Relaxed surfaces of CaSb2O6 (P42/mnm)

Miller indices refer to the conventional cell with roughly a = 4.8 Å, c = 9.7 Å. A slab's termination, or an adsorbate's site, needn't be the most stable one. Unless it was free, the lattice is the bulk crystal's, which may come from another functional.

A (100) slab (6 Ca, 36 O and 12 Sb atoms), relaxed in r2SCAN+rVV10:
54
Lattice="4.8202 0 0 0 9.5592 0 0 0 29.0784" pbc="T T F"
O 1.912 2.825 7.293
O 1.912 6.734 7.293
O 1.293 0 7.841
Ca 2.518 4.78 8.21
Sb 2.253 1.557 8.585
Sb 2.253 8.002 8.585
O 3.389 0 9.156
O 3.52 2.966 9.407
O 3.52 6.593 9.407
O 0.89 4.78 9.999
O 1.029 1.742 10.072
O 1.029 7.818 10.072
Sb 4.794 3.196 10.904
Sb 4.794 6.363 10.904
Ca 4.677 0 10.981
O 3.919 4.78 11.725
O 3.71 1.807 11.889
O 3.71 7.752 11.889
O 1.307 3.038 12.382
O 1.307 6.522 12.382
O 1.483 0 12.486
Sb 2.35 1.612 13.329
Ca 2.378 4.78 13.339
Sb 2.35 7.947 13.329
O 3.243 0 14.14
O 3.385 3.012 14.318
O 3.385 6.547 14.318
O 0.975 1.768 14.761
O 0.975 7.792 14.761
O 0.833 4.78 14.938
Ca 4.789 0 15.739
Sb 4.76 3.167 15.75
Sb 4.76 6.392 15.75
O 3.893 4.78 16.592
O 3.717 1.742 16.696
O 3.717 7.817 16.696
O 1.3 2.972 17.189
O 1.3 6.587 17.189
O 1.509 0 17.353
Ca 2.267 4.78 18.098
Sb 2.383 1.583 18.174
Sb 2.383 7.976 18.174
O 3.439 3.038 19.007
O 3.439 6.521 19.007
O 3.3 0 19.08
O 1.11 1.813 19.671
O 1.11 7.746 19.671
O 0.979 4.78 19.923
Sb 4.663 3.223 20.494
Sb 4.663 6.337 20.494
Ca 0.108 0 20.868
O 3.703 4.78 21.238
O 4.322 1.955 21.785
O 4.322 7.605 21.785

A (110) slab (8 Ca, 48 O and 16 Sb atoms), relaxed in r2SCAN+rVV10:
72
Lattice="6.8168 0 0 0 9.5592 0 0 0 28.0849" pbc="T T F"
O 0 2.901 7.405
O 0 6.658 7.405
O 0 0 7.553
Ca 0 4.78 8.489
Sb 0 1.612 8.726
Sb 0 7.947 8.726
Ca 3.408 0 8.751
O 2.1 1.835 8.846
O 4.717 1.835 8.846
O 2.1 7.724 8.846
O 4.717 7.724 8.846
O 2.202 4.78 9
O 4.614 4.78 9
Sb 3.408 3.206 9.244
Sb 3.408 6.354 9.244
O 0 0 9.989
O 0 3.026 10.256
O 0 6.533 10.256
O 3.408 0 11.117
O 3.408 3.122 11.136
O 3.408 6.437 11.136
Ca 0 0 12.21
Sb 0 3.164 12.209
Sb 0 6.395 12.209
O 1.436 1.748 12.272
O 5.38 1.748 12.272
O 1.436 7.812 12.272
O 5.38 7.812 12.272
Sb 3.408 1.575 12.409
O 1.209 4.78 12.353
O 5.608 4.78 12.353
Sb 3.408 7.984 12.409
Ca 3.408 4.78 12.733
O 3.408 0 13.609
O 3.408 2.904 13.877
O 3.408 6.655 13.877
O 0 2.904 14.208
O 0 6.655 14.208
O 0 0 14.476
Ca 0 4.78 15.352
Sb 0 1.575 15.676
O 2.199 4.78 15.732
O 4.617 4.78 15.732
Sb 0 7.984 15.676
O 1.972 1.748 15.813
O 4.845 1.748 15.813
O 1.972 7.812 15.813
O 4.845 7.812 15.813
Ca 3.408 0 15.875
Sb 3.408 3.164 15.876
Sb 3.408 6.395 15.876
O 0 3.122 16.949
O 0 6.437 16.949
O 0 0 16.968
O 3.408 3.026 17.828
O 3.408 6.533 17.828
O 3.408 0 18.095
Sb 0 3.206 18.841
Sb 0 6.354 18.841
O 1.206 4.78 19.085
O 5.611 4.78 19.085
O 1.308 1.835 19.239
O 5.508 1.835 19.239
O 1.308 7.724 19.239
O 5.508 7.724 19.239
Ca 0 0 19.334
Sb 3.408 1.612 19.359
Sb 3.408 7.947 19.359
Ca 3.408 4.78 19.596
O 3.408 0 20.532
O 3.408 2.901 20.68
O 3.408 6.658 20.68

A (102) slab (8 Ca, 48 O and 16 Sb atoms), relaxed in r2SCAN+rVV10:
72
Lattice="4.8202 0 0 0 13.5763 0 0 0 29.0929" pbc="T T F"
O 4.072 2.737 7.398
O 0.513 5.818 7.843
O 3.932 13.142 7.961
Sb 4.788 4.143 8.334
Ca 2.605 1.323 8.393
O 3.99 10.481 9.068
O 1.542 3.359 9.156
O 2.777 7.893 9.171
Sb 4.754 12.25 9.352
O 1.007 0.408 9.833
Ca 0.05 6.919 9.815
O 1.62 11.332 9.796
O 3.795 4.764 9.889
Sb 2.505 9.538 9.953
O 3.457 2.103 10.486
O 0.836 8.837 10.843
Sb 2.401 3.807 10.902
O 4.037 12.83 11.079
O 1.492 5.581 11.322
Sb 0.032 1.058 11.464
O 3.287 9.872 11.698
O 0.975 2.769 11.754
Ca 2.284 11.874 12.007
O 3.816 7.199 12.144
O 1.412 0.228 12.612
O 3.17 4.341 12.648
Sb 4.772 8.889 12.605
O 3.821 1.362 13.145
Sb 2.381 6.122 13.078
O 0.814 10.669 13.082
O 1.434 7.841 13.381
Ca 4.804 3.343 13.719
O 3.389 12.326 13.955
Sb 2.425 0.478 14.284
O 1.01 5.279 14.3
O 4.025 9.421 14.372
O 1.615 2.272 14.721
O 3.42 6.414 14.793
Sb 0.015 11.215 14.809
O 0.979 12.943 15.138
Ca 2.394 8.35 15.374
O 3.844 3.852 15.712
O 1.411 10.331 15.948
O 3.224 1.023 16.011
Sb 4.791 5.571 16.015
O 0.76 7.352 16.445
Sb 2.361 2.804 16.488
O 3.822 11.464 16.481
O 1.406 4.493 16.949
Ca 4.694 13.395 17.086
O 3.385 8.923 17.339
O 0.877 1.82 17.395
Sb 2.442 10.635 17.629
O 3.903 6.111 17.771
O 1.627 12.439 18.014
Sb 4.811 7.886 18.191
O 3.246 2.856 18.25
O 1.047 9.59 18.607
Sb 0.095 2.155 19.14
O 1.384 6.928 19.204
O 4.03 0.361 19.297
Ca 2.46 4.774 19.278
O 3.417 11.284 19.26
Sb 2.343 13.019 19.741
O 0.367 3.8 19.922
O 3.952 8.334 19.937
O 1.58 1.211 20.025
Ca 0.195 10.369 20.7
Sb 2.378 7.55 20.759
O 1.522 12.127 21.132
O 2.923 5.874 21.25
O 1.662 8.955 21.695

A (201) slab (10 Ca, 60 O and 20 Sb atoms), relaxed in r2SCAN+rVV10:
90
Lattice="4.8202 0 0 0 19.7167 0 0 0 28.3483" pbc="T T F"
O 0.523 6.549 7.288
O 4.038 3.564 8.196
O 0.455 10.356 8.24
O 1.849 1.129 8.382
Sb 4.762 5.222 8.415
Ca 4.809 8.29 8.67
O 3.203 17.904 9.358
O 3.684 6.418 9.506
O 1.169 12.805 9.527
Sb 2.468 19.558 9.526
O 1.439 4.914 9.599
O 0.588 15.638 9.551
Ca 2.458 2.89 9.682
Sb 0.137 11.179 9.857
O 3.692 9.615 10.304
O 1.468 7.752 10.49
O 3.528 1.086 10.612
Sb 0.196 14.162 10.558
O 3.835 12.549 10.75
O 0.973 19.305 10.73
Ca 4.733 17.261 10.895
Sb 2.398 6.001 10.955
O 1.353 10.623 11.254
O 3.481 4.358 11.352
O 0.955 2.512 11.555
Sb 2.42 9.045 11.738
O 3.741 15.325 11.668
Sb 0.036 0.748 12.029
O 1.4 14.008 12.061
O 1.019 5.465 12.239
O 3.25 7.297 12.169
Ca 2.538 12.108 12.52
O 3.785 18.823 12.467
O 1.539 16.951 12.686
Sb 0.022 3.835 12.773
O 3.524 10.15 12.997
O 4.024 2.087 13.24
O 1.102 8.839 13.234
Sb 2.488 15.217 13.184
O 1.416 0.222 13.32
Ca 0 6.899 13.666
O 3.597 13.628 13.756
Sb 2.447 18.321 13.863
O 0.932 11.718 14.01
O 3.77 4.928 14.069
O 1.36 3.672 14.28
O 3.342 16.599 14.338
Sb 0.037 9.996 14.485
O 1.187 14.689 14.592
Ca 2.411 1.702 14.682
O 3.826 8.379 15.028
O 1.614 6.514 15.109
O 3.512 19.479 15.114
Sb 0.078 13.1 15.164
O 1.114 18.167 15.351
Sb 2.432 4.766 15.576
O 3.949 11.367 15.662
Ca 0.128 16.21 15.828
O 1.374 9.494 15.881
O 3.429 3.136 16.109
O 0.84 1.304 16.179
Sb 2.446 7.853 16.319
O 3.81 14.309 16.287
Sb 0.01 19.273 16.61
O 1.331 12.993 16.68
O 3.365 6.089 16.793
O 1.071 4.242 16.996
O 3.763 17.695 17.094
Sb 4.808 2.599 17.394
Ca 2.323 11.056 17.453
O 3.383 9.012 17.618
O 1.425 15.768 17.599
O 1.118 7.515 17.736
Sb 2.606 14.155 17.79
O 3.878 0.849 17.858
O 1.282 18.703 18.044
Sb 2.547 17.138 18.491
O 3.849 3.687 18.749
Ca 0.048 5.711 18.666
O 1.274 2.183 18.842
Sb 0.058 8.759 18.822
O 2.998 12.68 18.797
O 3.58 15.512 18.822
O 0.793 10.414 18.99
Ca 2.398 0.311 19.678
Sb 2.352 3.379 19.933
O 4.259 7.472 19.966
O 2.865 17.961 20.108
O 1.628 5.037 20.152
O 2.933 2.052 21.06
